Relaxed structures from a DFT study of interstitial H in amorphous InGaZnO4 (cooled at 270 K/ps)

They can include metastable forms and reference structures, such as a clean host or a free molecule. Learned potentials proposed many of the starting structures, and made any amorphous part.

A periodic cell (24 Ga, 1 H, 24 In, 96 O and 24 Zn atoms, charge +1), relaxed in r2SCAN:
169
Lattice="12.9061 0 0 0 12.9061 0 0 0 12.9061" pbc="T T T"
O 2.141 12.319 0.039
Zn 2.829 3.058 0.141
O 2.513 7.263 0.242
Zn 5.564 3.143 0.402
Zn 6.38 7.386 0.36
O 4.265 1.614 0.551
O 6.316 12.18 0.662
O 10.072 4.266 0.816
Ga 10.667 10.438 0.758
O 11.304 12.131 0.821
O 7.373 2.824 1.114
O 12.133 6.14 1.07
In 1.252 5.969 1.21
Zn 10.438 2.374 1.27
O 8.916 10.46 1.33
In 8.048 4.797 1.485
O 11.597 9.054 1.482
Zn 0.823 2.254 1.655
O 5.029 7.422 1.722
In 3.259 8.571 1.694
O 1.56 10.045 1.652
O 1.829 4.05 1.804
O 9.557 0.89 2.204
O 4.04 12.219 2.15
O 8.245 7.439 2.314
Ga 4.204 1.263 2.407
Zn 7.723 1.344 2.366
O 12.02 1.895 2.396
Zn 11.018 5.255 2.361
In 1.929 12.087 2.382
Ga 8.24 9.248 2.508
Ga 11.233 0.108 2.55
O 2.245 1.294 2.645
Zn 5.987 11.836 2.594
O 1.554 7.464 2.938
O 6.56 9.998 2.911
O 4.371 3.059 3.022
In 0.131 9.048 2.995
O 12.76 11.996 3.002
O 5.957 0.818 3.244
O 6.617 5.194 3.175
Ga 5.188 6.402 3.203
O 9.229 4.977 3.297
Ga 2.863 4.068 3.386
O 12.241 4.816 3.789
O 3.77 8.867 3.792
Zn 5.994 3.491 3.939
O 3.634 5.718 3.911
Ga 7.897 6.534 3.9
O 7.768 2.49 4.037
O 11.7 7.657 3.952
O 9.367 9.71 3.983
Ga 5.551 9.147 4.199
O 6.213 7.433 4.425
O 2.176 12.231 4.505
Ga 9.066 3.643 4.64
O 10.607 12.411 4.629
Zn 2.014 1.399 4.71
O 1.8 3.345 4.653
In 12.569 3.043 4.828
O 7.529 12.171 4.754
Ga 12.38 6.236 4.898
In 2.664 7.423 4.88
Ga 10.293 8.37 4.863
Ga 9.146 11.302 4.899
O 0.446 9.849 4.953
Ga 6.83 1.128 5.133
In 0.025 12.063 5.076
O 10.54 2.747 5.201
O 9.063 7.074 5.182
O 0.177 1.169 5.635
O 5.428 10.23 5.69
Zn 10.05 1.013 5.78
O 5.813 2.769 5.752
O 1.086 6.381 5.814
In 3.668 12.083 5.865
O 8.375 4.595 6.066
O 5.516 0.106 6.179
O 11.33 6.142 6.419
O 10.983 9.113 6.419
Ga 6.726 11.439 6.404
O 8.182 1.302 6.508
O 2.778 1.128 6.585
Ga 9.518 5.892 6.715
Ga 12.741 9.729 6.686
O 8.587 10.777 6.668
Zn 4.477 1.949 6.782
O 0.214 3.637 6.893
O 3.298 7.873 6.945
Zn 6.671 4.015 7
O 5.799 5.696 7.15
O 12.69 11.516 7.099
Ga 1.266 5.105 7.17
O 2.932 10.843 7.246
H 9.687 11.93 7.34
In 4.569 9.546 7.628
O 10.067 12.793 7.639
O 2.973 4.772 7.676
In 1.142 1.776 7.801
O 8.847 7.284 7.758
Zn 7.032 6.862 7.916
In 9.555 9.275 7.95
Zn 11.97 7.148 7.95
O 5.982 11.04 8.1
Ga 8.539 0.873 8.243
O 0.372 8.8 8.2
In 4.241 6.388 8.303
Zn 11.771 3.873 8.375
O 10.034 4.865 8.447
O 12.105 1.834 8.618
O 4.388 2.326 8.65
O 0.15 5.647 8.633
Zn 2.204 8.459 8.624
O 5.63 8.076 8.674
In 11.934 12.588 8.771
O 7.062 3.513 8.883
Zn 2.38 11.425 8.998
Ga 3.373 3.733 9.194
Ga 8.845 3.714 9.244
O 7.194 0.258 9.311
O 9.466 2.007 9.307
O 10.904 8.04 9.258
O 10.92 10.759 9.32
O 1.247 12.886 9.325
O 1.743 3.006 9.551
O 3.294 9.818 9.572
O 8.409 9.55 9.654
Zn 9.549 6.708 9.804
O 2.685 6.956 9.793
Ga 6.045 11.73 9.782
In 5.85 1.751 9.903
O 7.57 6.46 9.923
O 4.541 4.941 10.063
In 12.332 9.416 10.218
Zn 11.052 1.996 10.486
In 0.815 6.276 10.47
In 6.838 8.377 10.499
Ga 9.619 10.47 10.652
O 4.857 12.873 10.704
O 11.732 3.83 10.849
O 11.756 0.191 10.895
In 6.631 4.87 10.883
O 6.002 10.362 10.989
O 8.8 4.114 11.072
Zn 0.705 3.388 11.17
Zn 4.197 9.251 11.173
O 0.768 10.739 11.241
O 0.096 7.894 11.447
In 0.856 0.152 11.455
O 6.42 2.811 11.521
O 10.311 6.406 11.592
O 5.107 7.557 11.571
O 8.84 11.802 11.583
In 3.642 6.065 11.797
Ga 10.407 4.62 11.904
O 1.557 5.025 11.91
O 10.73 9.639 11.919
Zn 8.205 2.461 12.191
O 9.992 1.872 12.299
Zn 10.27 12.897 12.291
O 1.164 2.056 12.532
O 7.578 8.667 12.482
Ga 1.812 10.455 12.707
In 7.391 10.71 12.707
In 11.389 7.672 12.787
O 3.611 10.022 12.845
In 4.377 12.444 12.794
O 4.17 4.379 12.896
O 6.908 5.544 12.881

A periodic cell (24 Ga, 1 H, 24 In, 96 O and 24 Zn atoms, charge +1), relaxed in HSE06:
169
Lattice="12.9061 0 0 0 12.9061 0 0 0 12.9061" pbc="T T T"
O 2.156 12.32 0.033
Zn 2.866 3.05 0.119
O 2.52 7.237 0.261
Zn 5.585 3.149 0.397
Zn 6.375 7.369 0.351
O 4.292 1.617 0.566
O 6.284 12.127 0.649
Ga 10.654 10.397 0.746
O 11.315 12.08 0.731
O 10.068 4.279 0.782
O 7.401 2.818 1.105
O 12.158 6.133 1.081
Zn 10.407 2.38 1.189
In 1.265 5.962 1.223
O 8.912 10.432 1.325
In 8.054 4.791 1.472
O 11.622 9.043 1.474
Zn 0.872 2.268 1.617
O 5.027 7.416 1.721
In 3.259 8.561 1.698
O 1.558 10.066 1.685
O 1.86 4.061 1.801
O 9.591 0.871 2.185
O 12.029 1.904 2.178
O 4.029 12.229 2.16
O 8.248 7.452 2.32
Ga 11.301 0.154 2.358
Ga 4.218 1.259 2.416
Zn 7.756 1.348 2.378
Zn 11.034 5.223 2.355
In 1.929 12.095 2.414
Ga 8.236 9.256 2.535
O 2.257 1.296 2.643
Zn 5.967 11.82 2.585
O 1.56 7.467 2.947
O 6.558 9.994 2.939
O 4.375 3.042 3.05
In 0.137 9.038 3.003
O 12.744 12.085 2.985
O 5.983 0.804 3.235
O 6.627 5.182 3.163
Ga 5.202 6.393 3.192
O 9.229 4.956 3.273
Ga 2.871 4.055 3.392
O 12.225 4.814 3.823
O 3.784 8.831 3.795
Zn 6.009 3.479 3.945
O 3.649 5.706 3.902
Ga 7.908 6.528 3.886
O 7.781 2.472 4.05
O 11.711 7.671 3.968
O 9.352 9.709 4.013
Ga 5.559 9.122 4.217
O 6.225 7.41 4.415
O 2.129 12.246 4.522
O 1.787 3.356 4.649
Ga 9.072 3.641 4.633
Zn 1.973 1.407 4.705
O 7.533 12.163 4.808
O 10.596 12.367 4.801
In 12.571 3.099 4.934
Ga 12.385 6.251 4.904
In 2.694 7.388 4.879
Ga 10.294 8.371 4.87
O 0.353 9.918 4.926
Ga 9.143 11.278 4.975
Ga 6.826 1.11 5.142
In 12.827 12.107 5.064
O 10.542 2.736 5.182
O 9.088 7.048 5.16
O 0.164 1.198 5.63
O 5.46 10.167 5.724
Zn 10.021 1.019 5.806
O 5.823 2.756 5.758
O 1.098 6.381 5.808
In 3.596 12.124 5.896
O 5.466 0.088 6.144
O 8.395 4.588 6.065
O 11.344 6.151 6.425
O 10.971 9.111 6.432
Ga 6.699 11.424 6.412
O 8.161 1.291 6.536
O 2.758 1.153 6.599
Ga 9.532 5.889 6.712
Ga 12.715 9.771 6.68
O 8.551 10.745 6.716
Zn 4.482 1.938 6.788
O 0.229 3.661 6.944
O 3.311 7.873 6.936
Zn 6.675 4.023 6.995
O 12.69 11.548 7.106
Ga 1.272 5.138 7.194
O 5.798 5.701 7.165
O 2.933 10.833 7.245
H 9.648 11.915 7.405
In 4.573 9.553 7.63
O 2.978 4.804 7.68
O 8.845 7.278 7.736
O 10.018 12.767 7.724
In 1.143 1.776 7.828
Zn 7.029 6.876 7.921
Zn 11.973 7.174 7.951
In 9.54 9.255 7.95
O 5.938 11.084 8.109
O 0.367 8.831 8.185
Ga 8.514 0.874 8.271
In 4.249 6.406 8.307
Zn 11.789 3.897 8.435
O 10.04 4.875 8.448
O 12.108 1.819 8.603
O 0.167 5.687 8.65
Zn 2.204 8.47 8.588
O 4.399 2.344 8.651
O 5.627 8.089 8.673
In 11.924 12.585 8.774
O 7.062 3.536 8.887
Zn 2.379 11.422 8.996
Ga 8.841 3.732 9.229
Ga 3.382 3.753 9.178
O 7.172 0.278 9.348
O 9.46 2.031 9.285
O 10.899 8.054 9.256
O 1.259 12.888 9.334
O 10.936 10.753 9.352
O 1.756 3.022 9.527
O 3.291 9.818 9.565
O 8.412 9.508 9.657
Zn 9.546 6.726 9.812
O 2.701 6.98 9.779
Ga 6.023 11.742 9.798
In 5.825 1.755 9.919
O 7.567 6.474 9.929
O 4.539 4.952 10.064
In 12.337 9.419 10.222
Zn 11.039 1.99 10.466
In 0.858 6.309 10.469
In 6.817 8.379 10.499
Ga 9.621 10.416 10.652
O 4.842 12.885 10.724
O 11.736 3.816 10.832
O 11.784 0.205 10.879
In 6.633 4.879 10.865
O 5.992 10.362 10.982
O 8.803 4.127 11.057
Zn 0.722 3.396 11.156
Zn 4.18 9.25 11.176
O 0.762 10.735 11.266
In 0.873 0.141 11.446
O 0.103 7.9 11.435
O 6.41 2.832 11.504
O 10.347 6.408 11.586
O 5.097 7.55 11.564
O 8.836 11.746 11.574
In 3.651 6.059 11.807
Ga 10.41 4.626 11.875
O 1.57 5.035 11.884
O 10.723 9.591 11.922
O 9.957 1.837 12.249
Zn 8.194 2.476 12.159
Zn 10.269 12.868 12.22
O 1.22 2.051 12.482
O 7.553 8.664 12.467
Ga 1.802 10.464 12.736
In 7.387 10.69 12.702
In 11.424 7.654 12.789
In 4.367 12.464 12.806
O 4.187 4.382 12.888
O 6.917 5.527 12.871
O 3.578 9.979 12.862

A periodic cell (24 Ga, 24 In, 96 O and 24 Zn atoms), relaxed in r2SCAN:
168
Lattice="12.9061 0 0 0 12.9061 0 0 0 12.9061" pbc="T T T"
O 2.144 12.322 0.001
Zn 2.82 3.052 0.135
O 2.512 7.243 0.241
Zn 5.566 3.125 0.377
Zn 6.378 7.378 0.353
O 4.258 1.613 0.54
O 6.303 12.163 0.644
O 10.061 4.271 0.838
Ga 10.655 10.448 0.773
O 11.278 12.143 0.866
O 7.366 2.81 1.12
O 12.119 6.147 1.066
In 1.237 5.962 1.204
Zn 10.449 2.375 1.307
O 8.899 10.457 1.327
In 8.032 4.777 1.503
O 11.59 9.06 1.486
Zn 0.814 2.229 1.647
O 1.554 10.045 1.64
O 5.033 7.431 1.722
In 3.251 8.567 1.676
O 1.82 4.043 1.792
O 4.027 12.208 2.119
O 9.55 0.915 2.235
Ga 4.211 1.256 2.397
Zn 7.71 1.335 2.396
Zn 10.999 5.275 2.368
O 8.247 7.481 2.354
In 1.927 12.086 2.376
O 12.029 1.897 2.461
Ga 11.199 0.092 2.628
O 2.251 1.292 2.635
Ga 8.257 9.289 2.565
Zn 5.968 11.841 2.575
O 1.538 7.462 2.927
O 4.375 3.062 3.003
In 0.122 9.054 2.997
O 6.567 10.03 2.951
O 12.776 11.988 3.007
O 5.946 0.804 3.229
O 6.61 5.202 3.185
Ga 5.184 6.412 3.206
O 9.219 4.982 3.313
Ga 2.865 4.062 3.366
O 12.239 4.827 3.779
O 3.757 8.859 3.775
Zn 5.984 3.484 3.946
O 3.623 5.719 3.896
Ga 7.896 6.54 3.916
O 7.752 2.5 4.05
O 11.689 7.664 3.965
O 9.422 9.777 3.989
Ga 5.532 9.156 4.2
O 6.196 7.444 4.437
O 2.193 12.238 4.5
O 1.802 3.332 4.628
O 10.644 12.424 4.603
Zn 2.024 1.392 4.719
Ga 9.066 3.63 4.659
In 12.569 3.02 4.768
O 7.588 12.248 4.84
Ga 12.366 6.236 4.904
In 2.645 7.424 4.867
Ga 10.285 8.403 4.872
O 0.47 9.828 4.954
Ga 9.19 11.333 5.025
In 0.04 12.055 5.085
Ga 6.893 1.158 5.226
O 10.55 2.741 5.197
O 9.055 7.106 5.196
O 0.178 1.165 5.641
O 5.354 10.272 5.664
O 5.8 2.785 5.762
O 1.08 6.375 5.808
Zn 10.155 1.022 5.915
In 3.689 12.069 5.856
O 8.361 4.628 6.045
O 5.519 0.119 6.197
O 11.321 6.136 6.425
O 10.992 9.128 6.43
Ga 6.709 11.414 6.403
O 2.776 1.122 6.595
O 8.189 1.447 6.589
O 8.435 10.573 6.591
Ga 9.505 5.909 6.721
Ga 12.755 9.726 6.688
Zn 4.482 1.927 6.79
O 0.227 3.633 6.851
O 3.289 7.853 6.937
Zn 6.692 4.004 7.01
O 12.768 11.506 7.113
Ga 1.272 5.096 7.162
O 5.816 5.694 7.154
O 2.901 10.826 7.215
O 10.131 12.8 7.522
In 4.534 9.538 7.625
O 2.976 4.755 7.677
In 1.133 1.77 7.804
O 8.86 7.298 7.781
Zn 7.04 6.875 7.914
In 9.543 9.344 7.945
Zn 11.95 7.148 7.955
O 5.929 11.029 8.092
Ga 8.664 0.746 8.225
O 0.367 8.78 8.2
Zn 11.753 3.867 8.292
In 4.246 6.372 8.297
O 10.024 4.823 8.422
O 0.143 5.636 8.617
Zn 2.191 8.425 8.627
O 12.112 1.901 8.652
O 4.431 2.321 8.655
O 5.614 8.074 8.666
In 11.837 12.614 8.702
O 7.069 3.55 8.909
Zn 2.31 11.411 8.941
Ga 3.398 3.712 9.196
Ga 8.865 3.661 9.249
O 7.235 0.199 9.263
O 10.9 8.046 9.266
O 10.912 10.751 9.325
O 1.212 12.891 9.299
O 9.421 1.942 9.409
O 1.769 2.99 9.56
O 3.253 9.815 9.559
O 8.405 9.553 9.672
Zn 9.529 6.741 9.816
O 2.673 6.928 9.79
Ga 6.051 11.722 9.769
In 5.949 1.741 9.851
O 7.559 6.471 9.93
O 4.551 4.937 10.059
In 12.327 9.416 10.21
Zn 11.065 2.017 10.499
In 0.793 6.253 10.463
In 6.82 8.38 10.492
Ga 9.62 10.479 10.66
O 4.9 12.893 10.694
O 11.738 0.188 10.876
O 11.741 3.847 10.906
In 6.65 4.856 10.876
O 5.982 10.356 10.981
O 8.812 4.116 11.075
Zn 0.707 3.376 11.162
Zn 4.177 9.249 11.151
O 0.754 10.734 11.238
In 0.838 0.141 11.419
O 0.09 7.883 11.438
O 6.442 2.79 11.513
O 10.287 6.419 11.607
O 5.09 7.558 11.568
O 8.845 11.804 11.604
In 3.636 6.053 11.784
Ga 10.403 4.633 11.928
O 1.555 5.018 11.907
O 10.729 9.649 11.933
Zn 8.227 2.454 12.197
Zn 10.283 -0.001 12.3
O 10.016 1.881 12.339
O 1.152 2.043 12.533
O 7.569 8.657 12.47
Ga 1.808 10.46 12.697
In 7.387 10.696 12.7
In 11.382 7.686 12.784
O 3.598 10.001 12.832
In 4.377 12.459 12.762
O 4.169 4.366 12.881
O 6.91 5.535 12.885

A periodic cell (24 Ga, 1 H, 24 In, 96 O and 24 Zn atoms, charge -1), relaxed in r2SCAN:
169
Lattice="12.9061 0 0 0 12.9061 0 0 0 12.9061" pbc="T T T"
Zn 2.763 3.096 0.125
O 2.467 7.265 0.143
O 1.872 12.302 0.219
Zn 5.512 3.071 0.263
Zn 6.412 7.35 0.38
O 4.157 1.604 0.57
O 6.141 12.159 0.589
Ga 10.605 10.39 0.728
O 10.013 4.213 0.784
O 11.27 12.069 0.84
O 7.307 2.756 1
O 12.076 6.097 0.995
In 1.206 5.951 1.13
Zn 10.372 2.3 1.208
O 8.848 10.496 1.262
In 7.955 4.709 1.407
O 11.548 9.001 1.416
Zn 0.785 2.202 1.642
In 3.211 8.509 1.641
O 4.982 7.357 1.678
O 1.522 9.981 1.662
O 1.78 4.039 1.789
O 9.458 0.833 2.122
O 8.159 7.501 2.249
O 3.936 12.212 2.227
Zn 7.651 1.341 2.341
O 11.966 1.752 2.302
Zn 10.958 5.242 2.301
Ga 4.129 1.29 2.43
Ga 8.196 9.306 2.479
In 1.821 12.041 2.469
Ga 11.124 0.027 2.564
Zn 5.921 11.877 2.564
O 2.165 1.268 2.719
O 1.495 7.402 2.808
In 0.093 9.002 2.943
O 6.517 10.046 2.89
O 4.275 3.08 3.072
O 6.544 5.196 3.145
O 12.661 11.752 3.083
O 5.891 0.851 3.184
O 9.146 4.996 3.209
Ga 5.1 6.413 3.226
Ga 2.795 4.152 3.395
O 3.72 8.873 3.697
O 12.144 4.849 3.777
Ga 7.845 6.555 3.82
O 9.435 9.792 3.85
Zn 5.929 3.48 3.942
O 3.533 5.794 3.931
O 11.629 7.665 3.881
O 7.73 2.494 4.023
Ga 5.477 9.171 4.146
O 6.176 7.474 4.371
O 10.582 12.514 4.513
O 1.724 3.41 4.641
Ga 9.027 3.678 4.574
O 2.032 12.188 4.588
Zn 1.985 1.466 4.748
O 7.55 12.229 4.681
Ga 10.243 8.426 4.802
In 12.533 3.138 4.9
Ga 12.344 6.286 4.867
In 2.458 7.667 4.892
Ga 9.182 11.357 4.876
O 0.853 9.242 5.003
O 10.499 2.764 5.096
O 9.026 7.112 5.097
In 12.767 12.213 5.11
Ga 6.883 1.165 5.213
O 5.274 10.308 5.584
O 0.147 1.254 5.668
O 5.82 2.799 5.775
O 1.056 6.352 5.78
In 3.627 12.127 5.833
Zn 10.09 1.118 5.93
O 8.364 4.642 5.997
O 5.502 0.121 6.117
Ga 6.723 11.386 6.22
O 11.058 9.161 6.307
O 11.297 6.191 6.391
O 8.506 10.542 6.413
O 2.793 1.237 6.566
O 8.149 1.226 6.617
Ga 12.886 9.618 6.582
Ga 9.483 5.944 6.663
Zn 4.58 1.88 6.88
O 0.211 3.669 6.923
Zn 6.627 4.13 6.95
O 5.764 5.836 7.038
O 3.253 8.03 6.968
O 12.816 11.398 6.978
Ga 1.272 5.129 7.157
O 10.335 0.025 7.446
O 3.155 11.171 7.504
O 2.985 4.808 7.663
O 8.84 7.35 7.699
In 4.577 9.659 7.704
In 9.592 9.381 7.845
In 1.19 1.825 7.874
Zn 7.021 6.909 7.921
O 6.218 10.927 7.935
Zn 11.94 7.151 7.951
In 4.208 6.479 8.224
O 0.373 8.757 8.194
Ga 8.647 0.545 8.287
Zn 11.788 3.912 8.448
O 10.032 4.864 8.422
O 0.145 5.671 8.628
O 12.171 1.952 8.73
O 4.438 2.328 8.724
O 5.611 8.12 8.692
Zn 2.208 8.566 8.706
In 11.959 12.612 8.657
O 7.103 3.848 8.792
H 8.658 11.853 8.763
Ga 8.846 3.621 9.136
Ga 3.442 3.779 9.181
O 10.845 8.088 9.215
O 1.212 0.018 9.282
O 9.369 1.897 9.329
O 10.964 10.755 9.257
Zn 2.815 11.748 9.34
O 6.96 0.298 9.449
Ga 7.077 11.347 9.477
O 1.806 3.076 9.577
O 8.35 9.676 9.592
O 3.308 9.843 9.636
Zn 9.534 6.676 9.719
O 2.69 6.976 9.782
O 7.566 6.514 9.913
O 4.563 5.03 10.017
In 12.366 9.425 10.149
In 5.323 1.223 10.197
Zn 11.003 1.946 10.446
In 0.851 6.277 10.458
In 6.806 8.358 10.526
Ga 9.688 10.497 10.596
In 6.641 4.768 10.717
O 6.098 10.496 10.838
O 3.833 12.8 10.831
O 11.748 0.143 10.864
O 11.681 3.806 10.851
O 8.752 4.027 11.005
Zn 0.656 3.382 11.141
Zn 4.255 9.385 11.199
O 0.762 10.731 11.222
In 0.868 0.163 11.414
O 6.289 2.644 11.367
O 0.044 7.879 11.391
O 10.24 6.365 11.538
O 8.832 11.786 11.533
O 5.08 7.665 11.625
In 3.689 6.102 11.763
Ga 10.322 4.574 11.868
O 1.517 5.007 11.911
O 10.707 9.623 11.875
Zn 8.104 2.32 11.988
O 9.913 1.816 12.246
Zn 10.302 12.864 12.273
O 1.127 2.06 12.512
O 7.538 8.7 12.478
In 11.334 7.632 12.712
Ga 1.698 10.45 12.746
In 7.322 10.756 12.653
O 4.143 4.365 12.823
O 6.885 5.507 12.766
O 3.542 10.102 12.854
In 4.12 12.363 12.904

A periodic cell (24 Ga, 1 H, 24 In, 96 O and 24 Zn atoms, charge -1), relaxed in HSE06:
169
Lattice="12.9061 0 0 0 12.9061 0 0 0 12.9061" pbc="T T T"
Zn 2.771 3.082 0.129
O 2.475 7.246 0.145
Zn 5.512 3.076 0.244
O 1.87 12.302 0.21
Zn 6.397 7.338 0.369
O 4.165 1.604 0.569
O 6.117 12.112 0.568
Ga 10.591 10.368 0.728
O 10.012 4.22 0.775
O 11.239 12.047 0.848
O 7.306 2.765 1.001
O 12.093 6.109 1.004
In 1.214 5.936 1.112
Zn 10.365 2.298 1.19
O 8.835 10.462 1.256
In 7.956 4.706 1.406
O 11.563 8.994 1.405
Zn 0.789 2.194 1.637
In 3.204 8.496 1.641
O 4.974 7.36 1.682
O 1.518 9.986 1.679
O 1.788 4.042 1.781
O 9.457 0.839 2.128
O 3.919 12.214 2.205
O 11.96 1.755 2.252
Zn 10.965 5.234 2.3
O 8.153 7.501 2.258
Ga 4.132 1.287 2.423
Zn 7.65 1.353 2.353
Ga 8.179 9.303 2.491
Zn 5.896 11.863 2.538
In 1.823 12.048 2.479
Ga 11.126 0.042 2.552
O 2.172 1.267 2.718
O 1.506 7.388 2.792
In 0.104 8.956 2.926
O 6.509 10.044 2.913
O 4.266 3.069 3.087
O 6.54 5.194 3.146
O 12.674 11.827 3.083
O 5.886 0.837 3.162
O 9.135 4.978 3.199
Ga 5.098 6.412 3.225
Ga 2.792 4.149 3.393
O 3.72 8.845 3.698
O 12.124 4.851 3.803
Ga 7.839 6.55 3.815
Zn 5.922 3.473 3.949
O 3.533 5.789 3.924
O 11.631 7.67 3.89
O 9.418 9.788 3.857
O 7.722 2.486 4.041
Ga 5.471 9.161 4.159
O 6.174 7.467 4.367
O 10.577 12.502 4.517
O 1.702 3.418 4.624
Ga 9.026 3.672 4.574
O 2.04 12.2 4.595
O 7.552 12.234 4.708
Zn 1.968 1.481 4.75
Ga 10.236 8.425 4.8
In 12.524 3.16 4.939
Ga 12.34 6.292 4.876
In 2.456 7.666 4.894
Ga 9.178 11.352 4.883
O 0.839 9.223 4.994
O 10.497 2.761 5.093
O 9.033 7.098 5.083
In 12.762 12.24 5.102
Ga 6.885 1.164 5.238
O 5.277 10.29 5.597
O 0.139 1.271 5.657
O 5.824 2.797 5.789
O 1.059 6.351 5.777
Zn 10.085 1.108 5.925
In 3.607 12.151 5.858
O 8.38 4.639 5.999
O 5.484 0.12 6.105
Ga 6.717 11.377 6.215
O 11.049 9.158 6.305
O 11.299 6.202 6.398
O 8.508 10.537 6.417
O 8.152 1.217 6.629
O 2.777 1.252 6.582
Ga 12.872 9.624 6.569
Ga 9.489 5.947 6.661
Zn 4.574 1.881 6.886
O 0.224 3.675 6.941
Zn 6.634 4.144 6.949
O 3.261 8.039 6.965
O 12.805 11.404 6.95
O 5.763 5.844 7.053
Ga 1.277 5.139 7.165
O 10.345 0.042 7.468
O 3.179 11.182 7.517
O 2.987 4.827 7.671
O 8.837 7.35 7.684
In 4.586 9.669 7.708
In 9.585 9.371 7.84
In 1.2 1.833 7.904
Zn 7.019 6.921 7.933
O 6.22 10.938 7.932
Zn 11.944 7.161 7.957
In 4.211 6.492 8.22
O 0.37 8.777 8.189
Ga 8.658 0.548 8.296
O 10.042 4.869 8.426
Zn 11.801 3.915 8.475
O 0.159 5.688 8.635
O 12.191 1.944 8.737
O 4.452 2.336 8.732
O 5.606 8.13 8.693
Zn 2.211 8.575 8.685
In 11.963 12.611 8.661
O 7.117 3.877 8.795
H 8.678 11.84 8.773
Ga 8.853 3.634 9.137
Ga 3.459 3.791 9.176
O 10.837 8.1 9.209
O 1.209 0.011 9.305
O 9.371 1.913 9.32
O 10.979 10.756 9.269
Zn 2.832 11.756 9.356
O 6.974 0.293 9.451
Ga 7.086 11.343 9.471
O 1.826 3.087 9.57
O 8.357 9.667 9.585
O 3.307 9.845 9.632
Zn 9.537 6.685 9.727
O 2.701 6.986 9.772
O 7.567 6.53 9.923
O 4.57 5.042 10.016
In 12.364 9.428 10.148
In 5.349 1.228 10.187
Zn 10.991 1.94 10.449
In 0.877 6.295 10.45
In 6.799 8.364 10.525
Ga 9.693 10.479 10.591
In 6.648 4.778 10.711
O 6.113 10.483 10.822
O 3.883 12.803 10.831
O 11.742 0.143 10.865
O 11.681 3.794 10.853
O 8.757 4.037 11.004
Zn 0.665 3.382 11.137
Zn 4.245 9.382 11.2
O 0.741 10.719 11.247
In 0.842 0.148 11.425
O 6.29 2.653 11.354
O 0.038 7.876 11.367
O 10.263 6.364 11.541
O 8.836 11.755 11.538
O 5.074 7.658 11.614
In 3.696 6.1 11.76
Ga 10.327 4.576 11.863
O 1.505 5.018 11.894
O 10.7 9.605 11.878
Zn 8.102 2.34 11.992
O 9.9 1.803 12.24
Zn 10.293 12.852 12.273
O 1.133 2.05 12.495
O 7.512 8.697 12.47
In 7.324 10.741 12.641
In 11.357 7.627 12.705
O 4.135 4.364 12.8
O 6.888 5.494 12.767
Ga 1.689 10.453 12.762
O 3.521 10.088 12.855
In 4.112 12.367 12.897
